Relaxed surfaces of Ag2Au3 (P4/m)

Miller indices refer to the conventional cell with roughly a = 6.5 Å, c = 4.2 Å. A slab's termination, or an adsorbate's site, needn't be the most stable one. Unless it was free, the lattice is the bulk crystal's, which may come from another functional.

A (121) slab (20 Ag and 30 Au atoms), relaxed in r2SCAN:
50
Lattice="7.6864 0 0 -3.1632 9.5274 0 0 0 23.9061" pbc="T T F"
Ag 4.45 0.719 7.167
Au -0.469 1.663 7.209
Au 2.267 2.6 7.203
Au 5.036 3.564 7.219
Ag 0.108 4.504 7.176
Au 2.861 5.467 7.22
Ag -2.06 6.423 7.199
Au 0.705 7.384 7.21
Ag 3.449 8.32 7.184
Au -1.458 9.293 7.214
Au 6.096 0.398 9.577
Ag 1.174 1.354 9.589
Au 3.936 2.297 9.608
Ag -0.991 3.267 9.575
Au 1.751 4.212 9.612
Au 4.527 5.172 9.595
Au -0.405 6.11 9.588
Ag 2.355 7.073 9.574
Au -2.585 8.027 9.585
Ag 0.19 8.981 9.574
Ag 0.089 0.099 11.945
Au 2.845 1.061 11.946
Ag 5.612 2.007 11.949
Au 1.863 8.675 11.94
Au 0.68 2.963 11.953
Ag 3.434 3.918 11.957
Au -1.485 4.864 11.96
Ag 1.271 5.826 11.961
Au 4.021 6.778 11.966
Au -0.902 7.726 11.953
Au 4.52 0.754 14.311
Au -0.391 1.713 14.294
Ag 2.351 2.658 14.331
Au 5.11 3.628 14.298
Ag 0.186 4.571 14.318
Au 2.951 5.527 14.329
Ag -1.993 6.472 14.332
Au 0.781 7.426 14.321
Ag 3.528 8.38 14.332
Au -1.398 9.342 14.318
Au 6.186 0.458 16.686
Ag 1.252 1.422 16.73
Au 4.01 2.361 16.687
Au -0.907 3.325 16.704
Au 1.829 4.263 16.697
Ag 4.596 5.206 16.739
Au -0.346 6.16 16.692
Ag 2.434 7.132 16.722
Au -2.508 8.069 16.696
Ag 0.256 9.03 16.707

A (111) slab (16 Ag and 24 Au atoms), relaxed in r2SCAN with the first 14 atoms held:
40
Lattice="7.6864 0 0 2.2616 7.3461 0 0 0 26.4072" pbc="T T F"
Au 3.163 2.336 11.201
Au 8.086 1.433 11.504
Ag 5.334 0.531 11.817
Au 4.839 6.97 12.123
Ag 2.077 6.075 12.431
Au 7.006 5.174 12.74
Ag 4.249 4.273 13.049
Au 1.487 3.378 13.358
Ag 6.417 2.47 13.664
Au 3.666 1.569 13.977
Au 0.902 0.666 14.28
Au 8.086 7.109 14.583
Ag 5.334 6.207 14.896
Au 2.578 5.3 15.202
Au 5.987 6.552 7.452
Ag 3.23 5.738 7.605
Au 8.181 4.849 7.915
Au 5.407 3.939 8.107
Au 2.649 3.101 8.429
Ag 7.575 2.198 8.656
Au 4.818 1.325 8.931
Ag 2.034 0.464 9.285
Au 9.244 6.92 9.59
Ag 6.526 5.946 10.056
Au 3.738 5.082 10.325
Ag 8.68 4.126 10.612
Au 5.913 3.209 10.906
Ag 7.513 4.42 15.502
Au 4.734 3.489 15.794
Ag 1.991 2.6 16.071
Au 6.905 1.669 16.395
Ag 4.201 0.753 16.83
Au 3.73 7.184 17.105
Au 8.616 6.349 17.495
Au 5.88 5.448 17.673
Ag 3.123 4.612 18.036
Au 8.012 3.731 18.262
Ag 5.279 2.785 18.53
Au 2.53 1.993 18.72
Ag 7.543 1.072 19.032

A (001) slab (12 Ag and 18 Au atoms), relaxed in r2SCAN with the first 10 atoms held:
30
Lattice="6.4573 0 0 0 6.4573 0 0 0 24.8233" pbc="T T F"
Au 0 0 11.369
Ag 3.873 1.292 11.369
Ag 1.292 2.584 11.369
Ag 5.165 3.873 11.369
Ag 2.584 5.165 11.369
Au 1.944 0.649 13.454
Au 5.808 1.944 13.454
Au 3.229 3.229 13.454
Au 0.649 4.513 13.454
Au 4.513 5.808 13.454
Ag 3.916 1.285 7.232
Ag 1.285 2.541 7.232
Ag 5.172 3.916 7.232
Ag 2.541 5.172 7.232
Au 0 0 7.251
Au 1.953 0.653 9.294
Au 5.804 1.953 9.294
Au 3.229 3.229 9.255
Au 0.653 4.504 9.294
Au 4.504 5.804 9.294
Au 0 0 15.547
Ag 3.878 1.295 15.54
Ag 1.295 2.579 15.54
Ag 5.162 3.878 15.54
Ag 2.579 5.162 15.54
Au 1.949 0.643 17.581
Au 5.814 1.949 17.581
Au 3.229 3.229 17.597
Au 0.643 4.509 17.581
Au 4.509 5.814 17.581

A (100) slab (16 Ag and 24 Au atoms), relaxed in r2SCAN:
40
Lattice="6.4573 0 0 0 8.3387 0 0 0 27.3146" pbc="T T F"
Au 0.103 0 7.466
Au 1.907 2.048 8.009
Au 1.907 6.291 8.009
Ag 3.878 0 8.374
Ag 3.782 4.169 8.448
Au 5.706 2.137 9.055
Au 5.706 6.202 9.055
Ag 1.197 4.169 9.702
Ag 1.338 0 9.912
Au 3.259 2.1 10.442
Au 3.259 6.239 10.442
Ag 5.175 4.169 11.037
Ag 5.167 0 11.051
Au 0.651 2.097 11.722
Au 0.651 6.242 11.722
Ag 2.568 4.169 12.338
Ag 2.606 0 12.392
Au 4.513 2.089 12.996
Au 4.513 6.249 12.996
Au 0 0 13.656
Au 0 4.169 13.659
Au 1.945 2.08 14.319
Au 1.945 6.259 14.319
Ag 3.852 4.169 14.923
Ag 3.89 0 14.976
Au 5.806 2.073 15.593
Au 5.806 6.266 15.593
Ag 1.283 0 16.277
Ag 1.29 4.169 16.263
Au 3.199 2.069 16.872
Au 3.199 6.269 16.872
Ag 5.119 4.169 17.403
Ag 5.26 0 17.612
Au 0.752 2.032 18.26
Au 0.752 6.306 18.26
Ag 2.675 0 18.866
Ag 2.58 4.169 18.94
Au 4.551 2.121 19.306
Au 4.551 6.217 19.306
Au 6.354 4.169 19.849
